Relaxed surfaces of Np4Tc7Ge6 (Im-3m)

Miller indices refer to the conventional cell with roughly a = 8.3 Å. A slab's termination, or an adsorbate's site, needn't be the most stable one. Unless it was free, the lattice is the bulk crystal's, which may come from another functional.

A (111) slab (18 Ge, 12 Np and 21 Tc atoms, net moment 29 μB), relaxed in RPBE with the first 17 atoms held:
51
Lattice="11.8792 0 0 5.9396 10.2877 0 0 0 21.641" pbc="T T F"
Ge 1.827 1.055 10.075
Ge 10.053 1.055 10.075
Ge 5.94 8.179 10.075
Tc 4.455 0.857 10.354
Tc 7.425 0.857 10.354
Tc 2.97 3.429 10.354
Np 5.94 3.429 10.354
Tc 8.909 3.429 10.354
Np 11.879 3.429 10.354
Tc 4.455 6.001 10.354
Tc 7.425 6.001 10.354
Np 8.909 8.573 10.354
Np 14.849 8.573 10.354
Ge 10.053 5.804 10.633
Ge 13.706 5.804 10.633
Ge 11.879 8.968 10.633
Tc 0 0 11.566
Ge 11.879 4.655 7.517
Ge 9.971 7.96 7.517
Ge 13.788 7.96 7.517
Np 0 0 7.952
Tc 10.475 2.599 8.093
Tc 13.284 2.599 8.093
Np 8.964 5.176 8.054
Np 14.794 5.176 8.054
Tc 7.488 7.772 8.093
Tc 16.271 7.772 8.093
Tc 8.892 10.205 8.093
Np 11.879 10.224 8.054
Tc 14.866 10.205 8.093
Ge 4.015 2.318 8.151
Ge 7.864 2.318 8.151
Ge 5.94 5.651 8.151
Tc 11.879 6.858 8.881
Np 2.93 1.692 12.65
Np 8.949 1.692 12.65
Tc 10.51 4.254 12.607
Tc 13.248 4.254 12.607
Np 5.94 6.904 12.65
Tc 8.939 6.975 12.607
Tc 14.819 6.975 12.607
Tc 10.308 9.346 12.607
Tc 13.451 9.346 12.607
Tc 5.94 3.429 12.827
Np 11.879 6.858 12.781
Ge 5.94 1.006 12.978
Ge 3.841 4.641 12.978
Ge 8.038 4.641 12.978
Ge 11.879 2.155 13.159
Ge 7.806 9.21 13.159
Ge 15.953 9.21 13.159

A (111) slab (18 Ge, 12 Np and 21 Tc atoms, net moment 29.1 μB), relaxed in RPBE with the first 33 atoms held:
51
Lattice="11.8792 0 0 5.9396 10.2877 0 0 0 21.641" pbc="T T F"
Ge 11.879 4.655 6.267
Ge 9.971 7.96 6.267
Ge 13.788 7.96 6.267
Np 0 0 6.702
Tc 10.475 2.599 6.843
Tc 13.284 2.599 6.843
Np 8.964 5.176 6.804
Np 14.794 5.176 6.804
Tc 7.488 7.772 6.843
Tc 16.271 7.772 6.843
Tc 8.892 10.205 6.843
Np 11.879 10.224 6.804
Tc 14.866 10.205 6.843
Ge 4.015 2.318 6.901
Ge 7.864 2.318 6.901
Ge 5.94 5.651 6.901
Tc 11.879 6.858 7.631
Ge 1.827 1.055 8.825
Ge 10.053 1.055 8.825
Ge 5.94 8.179 8.825
Tc 4.455 0.857 9.104
Tc 7.425 0.857 9.104
Tc 2.97 3.429 9.104
Np 5.94 3.429 9.104
Tc 8.909 3.429 9.104
Np 11.879 3.429 9.104
Tc 4.455 6.001 9.104
Tc 7.425 6.001 9.104
Np 8.909 8.573 9.104
Np 14.849 8.573 9.104
Ge 10.053 5.804 9.383
Ge 13.706 5.804 9.383
Ge 11.879 8.968 9.383
Tc 0 0 10.555
Np 2.918 1.685 11.412
Np 8.961 1.685 11.412
Tc 10.508 4.267 11.362
Tc 13.25 4.267 11.362
Np 5.94 6.918 11.412
Tc 8.949 6.967 11.362
Tc 14.809 6.967 11.362
Tc 10.32 9.342 11.362
Tc 13.438 9.342 11.362
Np 11.879 6.858 11.531
Tc 5.94 3.429 11.577
Ge 5.94 1.009 11.73
Ge 3.844 4.639 11.73
Ge 8.035 4.639 11.73
Ge 11.879 2.192 11.958
Ge 7.838 9.192 11.958
Ge 15.92 9.192 11.958

A (111) slab with N added as an adsorbate (18 Ge, 1 N, 12 Np and 21 Tc atoms, net moment 29.4 μB), relaxed in RPBE with the first 18 atoms held:
52
Lattice="11.8792 0 0 5.9396 10.2877 0 0 0 21.641" pbc="T T F"
Ge 11.879 2.155 7.233
Ge 7.806 9.21 7.233
Ge 15.953 9.21 7.233
Ge 5.94 1.006 7.413
Ge 3.841 4.641 7.413
Ge 8.038 4.641 7.413
Tc 5.94 3.429 7.564
Np 11.879 6.858 7.61
Np 2.93 1.692 7.741
Np 8.949 1.692 7.741
Np 5.94 6.904 7.741
Tc 10.51 4.254 7.784
Tc 13.248 4.254 7.784
Tc 8.939 6.975 7.784
Tc 14.819 6.975 7.784
Tc 10.308 9.346 7.784
Tc 13.451 9.346 7.784
Tc 0 0 8.825
Ge 13.663 5.822 9.809
Ge 10.142 5.855 9.802
Ge 11.873 8.921 9.809
Tc 4.528 0.922 10.05
Tc 7.38 0.927 10.018
Np 11.857 3.406 10.04
Tc 3.063 3.46 10.05
Tc 8.865 3.486 10.015
Tc 4.493 5.928 10.018
Tc 7.451 5.934 10.015
Np 8.878 8.566 10.04
Np 14.846 8.571 10.034
Np 5.984 3.455 10.218
Ge 1.811 1.046 10.304
Ge 10.069 1.042 10.271
Ge 5.936 8.199 10.271
Tc 11.907 6.875 11.55
Ge 4.074 2.352 12.239
Tc 10.535 2.604 12.24
Tc 7.523 7.821 12.24
Np 5.995 -0.001 12.342
Ge 7.931 2.355 12.261
Np 2.997 5.192 12.342
Ge 6.005 5.691 12.261
Tc 16.312 7.786 12.288
Tc 14.899 10.233 12.288
Tc 2.906 0.006 12.375
Tc 1.458 2.514 12.375
Np 9.023 5.21 12.362
Np 17.533 10.123 12.613
Ge 11.971 4.654 12.804
Ge 10.016 8.04 12.804
Ge 13.821 7.979 12.893
N 1.357 0.783 13.36

A (111) slab with N added as an adsorbate (18 Ge, 1 N, 12 Np and 21 Tc atoms, net moment 29.5 μB), relaxed in RPBE with the first 18 atoms held:
52
Lattice="11.8792 0 0 5.9396 10.2877 0 0 0 21.641" pbc="T T F"
Ge 11.879 2.155 7.233
Ge 7.806 9.21 7.233
Ge 15.953 9.21 7.233
Ge 5.94 1.006 7.413
Ge 3.841 4.641 7.413
Ge 8.038 4.641 7.413
Tc 5.94 3.429 7.564
Np 11.879 6.858 7.61
Np 2.93 1.692 7.741
Np 8.949 1.692 7.741
Np 5.94 6.904 7.741
Tc 10.51 4.254 7.784
Tc 13.248 4.254 7.784
Tc 8.939 6.975 7.784
Tc 14.819 6.975 7.784
Tc 10.308 9.346 7.784
Tc 13.451 9.346 7.784
Tc 0 0 8.825
Ge 10.099 5.843 9.802
Ge 13.659 5.843 9.802
Ge 11.879 8.904 9.794
Tc 4.514 0.912 10.004
Tc 7.365 0.912 10.004
Np 11.879 3.436 10.034
Tc 3.053 3.459 10.032
Tc 8.826 3.459 10.032
Tc 4.464 5.912 10.031
Tc 7.415 5.912 10.031
Np 8.921 8.614 10.031
Np 14.838 8.614 10.031
Np 5.94 3.433 10.227
Ge 5.94 8.153 10.222
Ge 1.775 1.055 10.339
Ge 10.104 1.055 10.339
Tc 11.879 6.858 11.511
Ge 3.952 2.276 12.259
Ge 7.927 2.276 12.259
Np 8.929 5.161 12.341
Np 14.829 5.161 12.341
Ge 5.94 5.626 12.275
Tc 7.424 7.802 12.302
Tc 16.335 7.802 12.302
Tc 8.89 10.136 12.251
Tc 14.868 10.136 12.251
Np 11.879 10.239 12.33
Tc 10.487 2.563 12.357
Tc 13.271 2.563 12.357
Np 5.939 9.873 12.572
Ge 11.879 4.704 12.754
Ge 9.973 7.94 12.856
Ge 13.785 7.94 12.856
N 11.879 1.469 13.278

A (111) slab (18 Ge, 12 Np and 21 Tc atoms, net moment 29.7 μB), relaxed in RPBE with the first 18 atoms held:
51
Lattice="11.8792 0 0 5.9396 10.2877 0 0 0 21.641" pbc="T T F"
Ge 11.879 2.155 7.233
Ge 7.806 9.21 7.233
Ge 15.953 9.21 7.233
Ge 5.94 1.006 7.413
Ge 3.841 4.641 7.413
Ge 8.038 4.641 7.413
Tc 5.94 3.429 7.564
Np 11.879 6.858 7.61
Np 2.93 1.692 7.741
Np 8.949 1.692 7.741
Np 5.94 6.904 7.741
Tc 10.51 4.254 7.784
Tc 13.248 4.254 7.784
Tc 8.939 6.975 7.784
Tc 14.819 6.975 7.784
Tc 10.308 9.346 7.784
Tc 13.451 9.346 7.784
Tc 0 0 8.825
Ge 10.117 5.841 9.8
Ge 13.643 5.841 9.8
Ge 11.88 8.895 9.8
Tc 4.528 0.914 10.015
Tc 7.352 0.914 10.015
Tc 3.056 3.464 10.015
Tc 8.825 3.465 10.016
Tc 4.468 5.91 10.015
Tc 7.413 5.91 10.016
Np 11.88 3.422 10.071
Np 8.904 8.577 10.071
Np 14.856 8.577 10.071
Np 5.941 3.43 10.238
Ge 1.821 1.051 10.276
Ge 10.06 1.051 10.276
Ge 5.94 8.186 10.276
Tc 11.881 6.859 11.557
Ge 3.994 2.306 12.27
Ge 7.888 2.306 12.27
Tc 10.473 2.609 12.258
Tc 13.286 2.607 12.258
Np 8.964 5.175 12.337
Np 14.799 5.175 12.336
Ge 5.941 5.678 12.27
Tc 7.497 7.766 12.258
Tc 16.266 7.766 12.259
Tc 8.901 10.203 12.258
Np 11.881 10.229 12.336
Tc 14.859 10.204 12.259
Np 0.001 0.001 12.414
Ge 11.882 4.643 12.909
Ge 9.962 7.969 12.909
Ge 13.801 7.968 12.908
